Relaxed structures from a DFT study of aniline adsorbed on amorphous Al2O3 with 7.2 F per nm²

They can include metastable forms and reference structures, such as a clean host or a free molecule. Learned potentials proposed many of the starting structures, and made any amorphous part.

A slab (Al36C6F8H13NO53), relaxed in r2SCAN+rVV10 with the first 52 atoms held:
117
Lattice="10.3634 0 0 -0.0736 10.699 0 0 0 32" pbc="T T F"
H 0.559 4.656 5
H 9.607 0.713 5.199
H 5.632 10.403 5.731
O 0.467 5.129 5.829
O 9.748 10.666 5.761
H 9.216 6.821 6.071
O 5.081 10.394 6.52
H 5.85 3.325 6.611
H 1.074 0.032 6.696
O 8.667 6.339 6.703
O 9.895 2.857 6.856
O 7.309 9.059 6.923
O 7.394 1.112 7.008
O 5.21 2.731 7.013
O 2.407 3.369 7.13
Al 9.449 4.684 7.081
Al 1.776 5.05 7.104
O 2.843 6.349 7.106
Al 8.641 10.293 7.097
O 1.708 0.529 7.281
Al 1.059 2.227 7.485
Al 5.694 1.061 7.626
O 7.882 4.029 7.639
O 9.609 8.793 7.656
Al 8.473 2.212 7.85
Al 5.698 9.097 7.78
Al 8.071 7.673 7.858
O 3.776 9.044 8.201
Al 3.864 3.176 8.336
O 0.419 4.942 8.326
O 9.387 0.712 8.424
Al 3.141 7.388 8.432
O 4.031 1.361 8.509
O 6.329 7.542 8.528
Al 2.936 10.63 8.5
O 5.972 10.427 8.972
Al 6.879 4.149 9.114
O 0.801 2.328 9.245
O 5.134 4.168 9.174
Al 10.305 8.272 9.16
O 1.593 7.613 9.329
O 9.011 7.104 9.36
O 7.605 2.534 9.503
O 2.728 4.054 9.619
Al 0.226 0.58 9.739
O 4.096 6.629 9.674
Al 0.954 4.024 9.782
O 1.936 10.629 9.955
O 7.274 5.504 10.122
Al 5.875 6.843 10.183
O 9.971 9.604 10.252
Al 4.009 4.947 10.604
Al 8.876 5.944 10.703
Al 5.901 10.091 10.683
O 10.067 4.61 10.88
Al 8.141 1.838 11.035
Al 1.989 7.243 11.042
O 9.813 1.253 11.24
O 6.351 8.371 11.203
O 7.029 0.554 11.477
O 2.478 5.63 11.517
O 5.216 5.716 11.638
O 0.311 7.449 11.66
Al 2.602 10.426 11.692
O 4.47 10.543 11.668
Al 10.082 9.145 11.906
O 2.766 8.536 11.981
O 8.068 3.228 12.106
O 2.314 1.423 12.343
O 5.252 2.454 12.317
O 8.627 5.928 12.515
O 0.895 10.191 12.605
Al 9.558 4.295 12.702
Al 0.455 1.212 12.771
Al 5.743 0.685 12.941
F 0.428 3.006 12.884
Al 7.06 8.437 12.933
O 8.847 8.541 12.969
Al 3.636 2.325 13.052
Al 6.673 3.141 13.198
Al 2.277 5.228 13.26
Al 9.972 6.955 13.35
Al 5.144 5.923 13.38
O 3.267 3.894 13.542
O 0.57 5.437 13.469
Al 2.772 8.134 13.724
O 6.616 9.961 13.651
O 3.481 6.523 13.828
O 6.49 7.036 13.82
O 6.191 4.616 13.962
F 4.286 1.036 14.079
O 9.516 1.187 14.108
O 6.851 1.663 14.116
F 1.07 7.878 14.162
O 8.765 4.112 14.368
Al 7.657 5.622 14.394
Al 7.929 0.328 14.526
F 3.423 9.326 14.638
F 9.023 6.748 14.868
Al 9.483 2.695 15.181
F 0.706 2.967 15.62
F 8.134 10.177 15.918
N 7.159 5.511 16.363
F 8.436 2.399 16.452
H 5.232 3.673 16.526
H 7.418 4.562 16.643
C 4.87 4.682 16.693
C 5.758 5.751 16.667
H 6.012 7.885 16.802
H 2.82 4.092 16.914
C 3.519 4.92 16.916
H 7.744 6.149 16.899
C 5.315 7.055 16.855
C 3.068 6.22 17.123
C 3.965 7.282 17.095
H 3.619 8.297 17.243
H 2.015 6.403 17.302

A slab (Al36C6F8H13NO53), relaxed in r2SCAN+rVV10 with the first 52 atoms held:
117
Lattice="10.3634 0 0 -0.0736 10.699 0 0 0 32" pbc="T T F"
H 0.559 4.656 5
H 9.607 0.713 5.199
H 5.632 10.403 5.731
O 0.467 5.129 5.829
O 9.748 10.666 5.761
H 9.216 6.821 6.071
O 5.081 10.394 6.52
H 5.85 3.325 6.611
H 1.074 0.032 6.696
O 8.667 6.339 6.703
O 9.895 2.857 6.856
O 7.309 9.059 6.923
O 7.394 1.112 7.008
O 5.21 2.731 7.013
O 2.407 3.369 7.13
Al 9.449 4.684 7.081
Al 1.776 5.05 7.104
O 2.843 6.349 7.106
Al 8.641 10.293 7.097
O 1.708 0.529 7.281
Al 1.059 2.227 7.485
Al 5.694 1.061 7.626
O 7.882 4.029 7.639
O 9.609 8.793 7.656
Al 8.473 2.212 7.85
Al 5.698 9.097 7.78
Al 8.071 7.673 7.858
O 3.776 9.044 8.201
Al 3.864 3.176 8.336
O 0.419 4.942 8.326
O 9.387 0.712 8.424
Al 3.141 7.388 8.432
O 4.031 1.361 8.509
O 6.329 7.542 8.528
Al 2.936 10.63 8.5
O 5.972 10.427 8.972
Al 6.879 4.149 9.114
O 0.801 2.328 9.245
O 5.134 4.168 9.174
Al 10.305 8.272 9.16
O 1.593 7.613 9.329
O 9.011 7.104 9.36
O 7.605 2.534 9.503
O 2.728 4.054 9.619
Al 0.226 0.58 9.739
O 4.096 6.629 9.674
Al 0.954 4.024 9.782
O 1.936 10.629 9.955
O 7.274 5.504 10.122
Al 5.875 6.843 10.183
O 9.971 9.604 10.252
Al 4.009 4.947 10.604
Al 8.876 5.944 10.703
Al 5.9 10.093 10.683
O 10.067 4.61 10.88
Al 8.141 1.839 11.036
Al 1.989 7.243 11.042
O 9.813 1.254 11.24
O 6.35 8.372 11.202
O 7.027 0.557 11.477
O 2.479 5.63 11.519
O 5.216 5.715 11.639
O 0.312 7.449 11.66
Al 2.602 10.428 11.693
O 4.469 10.545 11.668
Al 10.083 9.145 11.905
O 2.766 8.537 11.978
O 8.067 3.23 12.107
O 2.314 1.425 12.345
O 5.25 2.458 12.318
O 8.628 5.928 12.515
O 0.896 10.192 12.604
Al 9.559 4.295 12.703
Al 0.455 1.213 12.771
Al 5.743 0.688 12.941
F 0.427 3.007 12.886
Al 7.061 8.439 12.931
O 8.847 8.543 12.967
Al 3.635 2.328 13.056
Al 6.672 3.144 13.2
Al 2.277 5.23 13.262
Al 9.973 6.956 13.348
Al 5.144 5.925 13.381
O 0.57 5.438 13.469
O 3.265 3.896 13.552
Al 2.771 8.138 13.722
O 6.616 9.963 13.651
O 3.482 6.527 13.828
O 6.492 7.037 13.816
O 6.189 4.617 13.969
F 4.288 1.039 14.081
O 9.516 1.187 14.108
O 6.851 1.664 14.115
F 1.07 7.879 14.161
O 8.764 4.113 14.369
Al 7.659 5.625 14.393
Al 7.928 0.33 14.527
F 3.416 9.34 14.626
F 9.025 6.752 14.866
Al 9.482 2.695 15.181
F 0.702 2.971 15.623
F 8.13 10.172 15.916
F 8.432 2.387 16.447
N 7.168 5.521 16.361
H 5.125 3.808 16.539
H 7.368 4.555 16.632
C 4.832 4.839 16.707
C 5.786 5.848 16.673
H 6.179 7.962 16.8
C 3.501 5.165 16.942
H 7.794 6.115 16.899
C 5.43 7.178 16.862
H 2.753 4.381 16.952
C 3.136 6.491 17.149
C 4.1 7.493 17.11
H 2.099 6.744 17.338
H 3.82 8.529 17.253

A slab (Al36C6F8H13NO53), relaxed in r2SCAN+rVV10 with the first 52 atoms held:
117
Lattice="10.3634 0 0 -0.0736 10.699 0 0 0 32" pbc="T T F"
H 0.559 4.656 5
H 9.607 0.713 5.199
H 5.632 10.403 5.731
O 0.467 5.129 5.829
O 9.748 10.666 5.761
H 9.216 6.821 6.071
O 5.081 10.394 6.52
H 5.85 3.325 6.611
H 1.074 0.032 6.696
O 8.667 6.339 6.703
O 9.895 2.857 6.856
O 7.309 9.059 6.923
O 7.394 1.112 7.008
O 5.21 2.731 7.013
O 2.407 3.369 7.13
Al 9.449 4.684 7.081
Al 1.776 5.05 7.104
O 2.843 6.349 7.106
Al 8.641 10.293 7.097
O 1.708 0.529 7.281
Al 1.059 2.227 7.485
Al 5.694 1.061 7.626
O 7.882 4.029 7.639
O 9.609 8.793 7.656
Al 8.473 2.212 7.85
Al 5.698 9.097 7.78
Al 8.071 7.673 7.858
O 3.776 9.044 8.201
Al 3.864 3.176 8.336
O 0.419 4.942 8.326
O 9.387 0.712 8.424
Al 3.141 7.388 8.432
O 4.031 1.361 8.509
O 6.329 7.542 8.528
Al 2.936 10.63 8.5
O 5.972 10.427 8.972
Al 6.879 4.149 9.114
O 0.801 2.328 9.245
O 5.134 4.168 9.174
Al 10.305 8.272 9.16
O 1.593 7.613 9.329
O 9.011 7.104 9.36
O 7.605 2.534 9.503
O 2.728 4.054 9.619
Al 0.226 0.58 9.739
O 4.096 6.629 9.674
Al 0.954 4.024 9.782
O 1.936 10.629 9.955
O 7.274 5.504 10.122
Al 5.875 6.843 10.183
O 9.971 9.604 10.252
Al 4.009 4.947 10.604
Al 8.876 5.944 10.703
Al 5.9 10.093 10.683
O 10.067 4.61 10.88
Al 8.141 1.839 11.036
Al 1.99 7.243 11.042
O 9.813 1.254 11.24
O 6.35 8.372 11.202
O 7.027 0.557 11.477
O 2.479 5.629 11.519
O 5.216 5.715 11.639
O 0.312 7.449 11.66
Al 2.602 10.428 11.693
O 4.469 10.545 11.668
Al 10.083 9.145 11.905
O 2.766 8.537 11.978
O 8.067 3.23 12.107
O 2.314 1.425 12.345
O 5.249 2.459 12.319
O 8.628 5.928 12.515
O 0.896 10.192 12.604
Al 9.559 4.295 12.703
Al 0.455 1.212 12.771
Al 5.742 0.688 12.94
F 0.427 3.007 12.886
Al 7.061 8.439 12.931
O 8.847 8.543 12.967
Al 3.634 2.329 13.056
Al 6.672 3.144 13.2
Al 2.277 5.23 13.262
Al 9.973 6.956 13.348
Al 5.144 5.925 13.382
O 0.57 5.438 13.469
O 3.265 3.896 13.553
Al 2.771 8.138 13.721
O 6.615 9.963 13.65
O 3.482 6.528 13.828
O 6.493 7.037 13.816
O 6.189 4.617 13.97
F 4.288 1.04 14.081
O 9.516 1.187 14.107
O 6.851 1.664 14.114
F 1.071 7.879 14.16
O 8.765 4.113 14.369
Al 7.659 5.625 14.393
Al 7.928 0.33 14.527
F 3.414 9.342 14.624
F 9.026 6.752 14.866
Al 9.481 2.695 15.18
F 0.702 2.971 15.623
F 8.13 10.171 15.916
F 8.431 2.385 16.445
N 7.17 5.52 16.361
H 5.111 3.83 16.543
H 7.361 4.552 16.629
C 4.828 4.864 16.711
C 5.793 5.863 16.675
H 6.208 7.973 16.801
C 3.501 5.204 16.948
H 7.804 6.106 16.9
C 5.452 7.197 16.864
H 2.745 4.427 16.959
C 4.125 7.526 17.113
C 3.15 6.534 17.154
H 2.117 6.797 17.343
H 3.855 8.564 17.255

A slab (Al36C6F8H13NO53), relaxed in r2SCAN+rVV10 with the first 52 atoms held:
117
Lattice="10.3634 0 0 -0.0736 10.699 0 0 0 32" pbc="T T F"
H 0.559 4.656 5
H 9.607 0.713 5.199
H 5.632 10.403 5.731
O 0.467 5.129 5.829
O 9.748 10.666 5.761
H 9.216 6.821 6.071
O 5.081 10.394 6.52
H 5.85 3.325 6.611
H 1.074 0.032 6.696
O 8.667 6.339 6.703
O 9.895 2.857 6.856
O 7.309 9.059 6.923
O 7.394 1.112 7.008
O 5.21 2.731 7.013
O 2.407 3.369 7.13
Al 9.449 4.684 7.081
Al 1.776 5.05 7.104
O 2.843 6.349 7.106
Al 8.641 10.293 7.097
O 1.708 0.529 7.281
Al 1.059 2.227 7.485
Al 5.694 1.061 7.626
O 7.882 4.029 7.639
O 9.609 8.793 7.656
Al 8.473 2.212 7.85
Al 5.698 9.097 7.78
Al 8.071 7.673 7.858
O 3.776 9.044 8.201
Al 3.864 3.176 8.336
O 0.419 4.942 8.326
O 9.387 0.712 8.424
Al 3.141 7.388 8.432
O 4.031 1.361 8.509
O 6.329 7.542 8.528
Al 2.936 10.63 8.5
O 5.972 10.427 8.972
Al 6.879 4.149 9.114
O 0.801 2.328 9.245
O 5.134 4.168 9.174
Al 10.305 8.272 9.16
O 1.593 7.613 9.329
O 9.011 7.104 9.36
O 7.605 2.534 9.503
O 2.728 4.054 9.619
Al 0.226 0.58 9.739
O 4.096 6.629 9.674
Al 0.954 4.024 9.782
O 1.936 10.629 9.955
O 7.274 5.504 10.122
Al 5.875 6.843 10.183
O 9.971 9.604 10.252
Al 4.009 4.947 10.604
Al 8.876 5.944 10.703
Al 5.901 10.092 10.683
O 10.067 4.61 10.88
Al 8.141 1.838 11.036
Al 1.989 7.243 11.042
O 9.813 1.253 11.24
O 6.351 8.371 11.203
O 7.028 0.556 11.477
O 2.478 5.63 11.518
O 5.216 5.716 11.638
O 0.312 7.449 11.66
Al 2.602 10.427 11.692
O 4.469 10.544 11.668
Al 10.082 9.145 11.905
O 2.766 8.537 11.98
O 8.068 3.229 12.106
O 2.314 1.423 12.344
O 5.25 2.457 12.318
O 8.628 5.928 12.515
O 0.895 10.192 12.605
Al 9.558 4.295 12.703
Al 0.455 1.212 12.771
Al 5.743 0.687 12.941
F 0.427 3.006 12.886
Al 7.06 8.438 12.932
O 8.847 8.542 12.968
Al 3.635 2.327 13.054
Al 6.673 3.142 13.199
Al 2.277 5.229 13.261
Al 9.973 6.955 13.349
Al 5.144 5.924 13.381
O 3.265 3.894 13.548
O 0.57 5.438 13.469
Al 2.771 8.136 13.723
O 6.616 9.962 13.651
O 3.481 6.525 13.828
O 6.491 7.036 13.819
O 6.19 4.616 13.965
F 4.287 1.037 14.08
O 9.516 1.187 14.107
O 6.85 1.663 14.115
F 1.071 7.878 14.162
O 8.765 4.113 14.369
Al 7.657 5.623 14.394
Al 7.928 0.329 14.526
F 3.42 9.333 14.632
F 9.024 6.75 14.867
Al 9.482 2.695 15.181
F 0.703 2.969 15.622
F 8.132 10.174 15.917
F 8.434 2.392 16.449
N 7.162 5.516 16.363
H 5.177 3.739 16.529
H 7.392 4.558 16.638
C 4.848 4.758 16.698
C 5.769 5.799 16.67
H 6.092 7.924 16.804
H 2.783 4.233 16.927
C 3.506 5.04 16.926
H 7.766 6.133 16.9
C 5.369 7.116 16.86
C 3.097 6.353 17.134
C 4.027 7.386 17.103
H 3.713 8.412 17.249
H 2.051 6.571 17.317

A slab (Al36C6F8H13NO53), relaxed in r2SCAN+rVV10 with the first 52 atoms held:
117
Lattice="10.3634 0 0 -0.0736 10.699 0 0 0 32" pbc="T T F"
H 0.559 4.656 5
H 9.607 0.713 5.199
H 5.632 10.403 5.731
O 0.467 5.129 5.829
O 9.748 10.666 5.761
H 9.216 6.821 6.071
O 5.081 10.394 6.52
H 5.85 3.325 6.611
H 1.074 0.032 6.696
O 8.667 6.339 6.703
O 9.895 2.857 6.856
O 7.309 9.059 6.923
O 7.394 1.112 7.008
O 5.21 2.731 7.013
O 2.407 3.369 7.13
Al 9.449 4.684 7.081
Al 1.776 5.05 7.104
O 2.843 6.349 7.106
Al 8.641 10.293 7.097
O 1.708 0.529 7.281
Al 1.059 2.227 7.485
Al 5.694 1.061 7.626
O 7.882 4.029 7.639
O 9.609 8.793 7.656
Al 8.473 2.212 7.85
Al 5.698 9.097 7.78
Al 8.071 7.673 7.858
O 3.776 9.044 8.201
Al 3.864 3.176 8.336
O 0.419 4.942 8.326
O 9.387 0.712 8.424
Al 3.141 7.388 8.432
O 4.031 1.361 8.509
O 6.329 7.542 8.528
Al 2.936 10.63 8.5
O 5.972 10.427 8.972
Al 6.879 4.149 9.114
O 0.801 2.328 9.245
O 5.134 4.168 9.174
Al 10.305 8.272 9.16
O 1.593 7.613 9.329
O 9.011 7.104 9.36
O 7.605 2.534 9.503
O 2.728 4.054 9.619
Al 0.226 0.58 9.739
O 4.096 6.629 9.674
Al 0.954 4.024 9.782
O 1.936 10.629 9.955
O 7.274 5.504 10.122
Al 5.875 6.843 10.183
O 9.971 9.604 10.252
Al 4.009 4.947 10.604
Al 8.878 5.936 10.703
Al 5.891 10.097 10.681
O 10.066 4.593 10.889
Al 8.13 1.85 11.048
Al 1.999 7.241 11.043
O 9.808 1.268 11.229
O 6.34 8.383 11.205
O 7.007 0.571 11.471
O 2.481 5.622 11.527
O 5.213 5.712 11.645
O 0.323 7.445 11.658
Al 2.599 10.438 11.68
O 4.457 10.56 11.656
Al 10.085 9.14 11.904
O 2.779 8.538 11.988
O 8.043 3.24 12.126
O 2.29 1.438 12.324
O 5.208 2.501 12.325
O 8.624 5.916 12.51
O 0.907 10.185 12.593
Al 9.53 4.296 12.725
Al 0.441 1.202 12.752
Al 5.743 0.7 12.932
Al 7.061 8.483 12.943
O 8.845 8.527 12.946
F 0.388 2.998 12.971
Al 3.604 2.328 13.067
Al 6.633 3.177 13.216
Al 2.258 5.215 13.266
Al 9.955 6.951 13.333
Al 5.148 5.958 13.383
O 0.55 5.431 13.478
O 3.179 3.856 13.632
Al 2.759 8.129 13.721
O 6.593 9.992 13.676
O 3.466 6.514 13.831
O 6.497 7.059 13.797
O 6.166 4.652 14.014
F 4.252 1.004 14.056
O 9.508 1.142 14.053
O 6.808 1.68 14.09
F 1.063 7.879 14.156
O 8.707 4.096 14.42
Al 7.626 5.646 14.462
Al 7.902 0.394 14.663
F 3.465 9.201 14.75
F 9.022 6.742 14.854
Al 9.406 2.619 15.133
F 8.13 9.881 15.792
F 0.484 2.939 15.88
F 8.295 1.765 16.137
H 5.061 8.55 16.253
H 6.761 8.595 16.391
H 3.762 6.538 16.631
N 5.9 8.092 16.576
C 4.705 6.008 16.703
C 7.129 6.015 16.739
C 5.907 6.747 16.661
H 3.776 4.108 16.932
C 4.72 4.642 16.904
H 8.042 6.576 16.906
C 7.102 4.637 17.049
C 5.916 3.938 17.092
H 8.04 4.131 17.243
H 5.911 2.872 17.273
